Relaxed point defects in LiErO2 (P21/c)

Each is one defect in a periodic cell, named by the atoms that it adds and removes. Nearby atoms may have rearranged, and its site needn't be the most stable one. Unless it was free, the lattice is the bulk crystal's, which may come from another functional.

O in place of one Er atom (Er23Li24O49, charge -3), loosely relaxed in r2SCAN:
96
Lattice="0.1551 0 10.7711 9.0392 -6.0898 -5.4284 9.0392 6.0898 -5.4284" pbc="T T T"
Li 14.902 -0.958 -7.736
O 13.017 2.011 -7.322
O 15.525 0.661 -6.737
O 12.668 -0.939 -6.519
Li 10.576 -3.93 -5.758
Li 10.519 2.103 -5.789
Er 13.561 0.823 -5.602
Er 10.58 -0.8 -5.367
Er 16.657 -0.805 -5.415
Li 13.317 -2.033 -4.982
O 11.57 1.039 -4.611
O 8.688 5.375 -4.286
O 8.78 -0.567 -4.193
O 14.683 -0.643 -4.201
O 7.924 2.463 -4.053
O 8.019 -3.867 -3.974
O 14.077 2.374 -4.048
O 11.618 -2.006 -3.947
O 11.166 4.073 -3.682
Li 8.74 -2.22 -3.191
Li 15.083 0.902 -3.051
Li 9.129 -4.955 -2.983
Er 6.11 -3.806 -2.888
Er 12.079 -3.784 -2.856
Er 12.1 2.263 -2.893
Er 6.028 2.266 -2.836
Li 9.198 0.467 -2.691
Er 9.102 3.825 -2.721
Li 12.253 -0.912 -2.544
Li 5.583 -0.843 -2.297
O 10.198 -3.948 -1.774
O 3.994 2.058 -1.82
O 10.13 2.098 -1.837
O 7.616 -2.651 -1.453
O 13.235 -2.373 -1.485
O 7.146 3.71 -1.487
O 12.614 0.674 -1.381
O 6.5 0.716 -1.29
O 9.578 -0.765 -1.158
O 6.194 -2.251 -1.115
O 3.648 -0.939 -1.054
O 15.729 -0.963 -1.021
O 9.622 5.089 -0.998
Li 10.17 -2.412 -0.692
Li 13.669 2.127 -0.399
Li 7.538 2.131 -0.315
Li 7.475 -4.047 -0.226
Er 16.736 0.842 -0.184
Er 7.659 -0.779 -0.063
Er 10.641 0.771 -0.148
Er 4.575 0.853 -0.069
Er 1.592 -0.776 0.038
Er 13.731 -0.766 0.002
Li 10.69 3.933 0.147
Li 4.751 -2.1 0.188
O 8.613 -5.122 0.834
O 14.689 1.032 0.778
O 2.537 1 0.88
O 8.588 0.984 0.868
O 5.621 -0.655 1.246
O 11.81 -0.574 1.205
O 11.063 2.403 1.34
O 11.132 -3.838 1.386
O 5.072 2.366 1.435
O 8.173 -2.054 1.652
O 14.234 -2.064 1.674
O 8.162 4.056 1.721
Li 12.124 0.848 2.416
Er 9.162 -3.826 2.506
Er 9.114 2.257 2.537
Er 12.189 -2.264 2.618
Er 6.188 -2.255 2.709
Li 6.092 0.738 2.654
Er 6.153 3.83 2.734
Er 12.232 3.785 2.654
Li 3.247 -0.897 2.861
Li 9.21 -0.902 2.869
Li 9.208 5.181 2.905
O 7.144 -4.078 3.471
O 7.181 2.141 3.649
O 10.28 -2.353 3.822
O 4.212 -2.404 3.9
O 10.278 3.724 3.88
O 9.686 -5.404 4.018
O 9.653 0.681 3.999
O 6.545 -0.681 4.13
O 3.59 0.655 4.071
Li 4.634 2.118 5.068
Er 7.718 0.733 5.324
Er 1.606 0.757 5.253
Er 4.717 -0.798 5.391
Li 7.744 3.95 5.521
O 5.647 0.956 6.296
O 2.71 -0.719 6.568
O 5.182 -2.065 7.085
Li 3.094 0.873 7.821

O in place of one Er atom (Er23Li24O49, charge -2, atomic moments summing to 0.9 μB), loosely relaxed in r2SCAN:
96
Lattice="0.1551 0 10.7711 9.0392 -6.0898 -5.4284 9.0392 6.0898 -5.4284" pbc="T T T"
Li 14.966 -0.923 -7.804
O 13.039 2.038 -7.31
O 15.558 0.695 -6.745
O 12.635 -0.899 -6.543
Li 10.632 -3.933 -5.773
Li 10.513 2.109 -5.742
Er 13.578 0.82 -5.598
Er 10.568 -0.81 -5.362
Er 16.643 -0.804 -5.415
Li 13.302 -2.056 -5.018
O 11.582 1.012 -4.593
O 8.666 5.383 -4.27
O 14.662 -0.656 -4.207
O 8.758 -0.606 -4.154
O 14.071 2.384 -4.056
O 11.609 -2.03 -3.969
O 7.904 2.448 -4.046
O 8.014 -3.889 -3.943
O 11.136 4.044 -3.697
Li 8.865 -2.303 -3.129
Li 9.116 -5.02 -2.97
Li 15.096 0.905 -3.046
Er 6.085 -3.825 -2.931
Er 12.086 2.263 -2.884
Er 12.055 -3.784 -2.841
Er 6.016 2.291 -2.813
Li 9.173 0.473 -2.675
Er 9.093 3.815 -2.735
Li 12.278 -0.876 -2.609
Li 5.773 -0.734 -2.568
O 3.97 2.073 -1.791
O 10.099 2.073 -1.821
O 10.164 -3.873 -1.734
O 7.613 -2.564 -1.464
O 13.212 -2.375 -1.484
O 7.134 3.731 -1.494
O 12.6 0.676 -1.373
O 6.524 0.733 -1.283
O 6.217 -2.161 -1.231
O 9.572 -0.836 -1.143
O 15.712 -0.952 -1.043
O 3.603 -0.943 -1.039
O 9.61 5.104 -1.019
Li 10.443 -2.405 -0.461
Li 13.658 2.153 -0.372
Li 7.613 -4.062 -0.296
Li 7.546 2.156 -0.297
Er 16.74 0.828 -0.186
Er 4.56 0.831 -0.075
Er 10.648 0.796 -0.122
Er 1.571 -0.788 0.031
Er 13.715 -0.768 -0.015
Er 7.629 -0.745 0.023
Li 4.766 -2.12 0.135
Li 10.662 3.937 0.139
O 14.687 1.012 0.778
O 8.62 -5.145 0.862
O 2.537 0.966 0.916
O 8.611 0.989 0.869
O 5.635 -0.67 1.217
O 11.771 -0.597 1.181
O 11.125 -3.778 1.337
O 11.076 2.382 1.334
O 5.072 2.329 1.459
O 14.224 -2.066 1.656
O 8.174 -2.045 1.679
O 8.148 4.026 1.701
Er 9.158 -3.828 2.521
Li 12.148 0.81 2.466
Er 12.194 -2.255 2.619
Er 9.098 2.255 2.581
Er 6.173 -2.26 2.713
Li 6.061 0.757 2.671
Er 6.14 3.82 2.726
Er 12.243 3.811 2.659
Li 3.2 -0.875 2.821
Li 9.216 5.201 2.846
Li 9.194 -0.916 2.898
O 7.143 -4.061 3.487
O 7.171 2.158 3.695
O 10.284 -2.364 3.826
O 4.19 -2.401 3.884
O 10.272 3.707 3.863
O 9.69 -5.404 4.016
O 9.634 0.668 4.031
O 6.509 -0.658 4.116
O 3.561 0.668 4.079
Li 4.628 2.125 5.115
Er 7.703 0.712 5.345
Er 1.589 0.761 5.257
Er 4.676 -0.801 5.358
Li 7.722 3.91 5.481
O 5.646 0.878 6.387
O 2.682 -0.706 6.579
O 5.159 -2.109 7.012
Li 3.107 0.882 7.805

O in place of one Er atom (Er23Li24O49, charge -4, atomic moments summing to 0.9 μB), loosely relaxed in r2SCAN:
96
Lattice="0.1551 0 10.7711 9.0392 -6.0898 -5.4284 9.0392 6.0898 -5.4284" pbc="T T T"
Li 14.971 -0.876 -7.839
O 12.983 2.023 -7.265
O 15.513 0.652 -6.718
O 12.633 -0.932 -6.502
Li 10.558 2.108 -5.795
Li 10.516 -3.9 -5.686
Er 13.56 0.812 -5.584
Er 10.576 -0.798 -5.376
Er 16.665 -0.794 -5.413
Li 13.306 -2.052 -4.988
O 11.562 1.03 -4.573
O 8.677 5.404 -4.253
O 14.689 -0.647 -4.193
O 8.771 -0.541 -4.209
O 7.952 2.477 -4.052
O 8.03 -3.825 -4.027
O 14.073 2.346 -4.02
O 11.584 -2.03 -3.941
O 11.195 4.074 -3.699
Li 8.656 -2.191 -3.299
Li 9.095 -4.927 -2.979
Li 15.066 0.901 -3.033
Er 12.113 2.262 -2.852
Er 12.122 -3.804 -2.85
Er 6.19 -3.72 -2.765
Er 6.055 2.289 -2.815
Li 9.218 0.521 -2.724
Er 9.131 3.848 -2.709
Li 12.158 -0.931 -2.493
Li 5.577 -0.814 -2.369
O 10.286 -4.074 -1.818
O 4.051 2.109 -1.783
O 10.149 2.139 -1.784
O 7.94 -2.818 -1.5
O 13.258 -2.374 -1.486
O 7.182 3.723 -1.492
O 12.606 0.667 -1.355
O 6.522 0.739 -1.279
O 3.526 -0.795 -1.169
O 9.571 -0.703 -1.232
Li 9.764 -2.485 -1.109
O 6.003 -2.141 -1.122
O 15.726 -0.966 -1.009
O 9.634 5.086 -0.973
Li 7.574 2.082 -0.303
Li 7.46 -3.992 -0.172
Er 7.618 -0.899 -0.181
Er 16.703 0.856 -0.165
Li 13.663 2.203 -0.222
Er 10.628 0.737 -0.119
Er 4.587 0.846 -0.073
Er 1.577 -0.756 0.032
Er 13.721 -0.756 0.016
Li 10.723 3.899 0.091
Li 4.708 -2.112 0.166
O 8.635 -5.131 0.848
O 8.587 0.905 0.907
O 2.556 0.998 0.881
O 14.701 0.999 0.875
O 11.817 -0.573 1.234
O 5.526 -0.664 1.287
O 11.061 2.404 1.338
O 5.092 2.376 1.42
O 11.166 -3.926 1.496
O 8.141 -2.078 1.627
O 14.245 -2.071 1.665
O 8.16 4.05 1.722
Li 12.174 0.836 2.437
Er 9.161 -3.825 2.517
Er 9.116 2.248 2.528
Er 12.199 -2.278 2.62
Li 6.111 0.732 2.635
Er 12.233 3.782 2.648
Er 6.187 -2.259 2.701
Er 6.154 3.837 2.736
Li 3.343 -0.861 2.779
Li 9.172 -0.859 2.781
Li 9.193 5.183 2.909
O 7.134 -4.085 3.476
O 7.175 2.139 3.645
O 10.275 -2.349 3.82
O 4.224 -2.406 3.913
O 10.264 3.722 3.884
O 9.656 -5.401 4.041
O 9.66 0.69 4.002
O 6.569 -0.684 4.123
O 3.658 0.663 4.078
Li 4.67 2.117 5.088
Er 7.723 0.747 5.318
Er 1.64 0.753 5.285
Er 4.73 -0.796 5.382
Li 7.752 3.963 5.537
O 5.683 0.924 6.345
O 2.734 -0.753 6.538
O 5.159 -2.139 7.017
Li 3.111 0.809 7.957
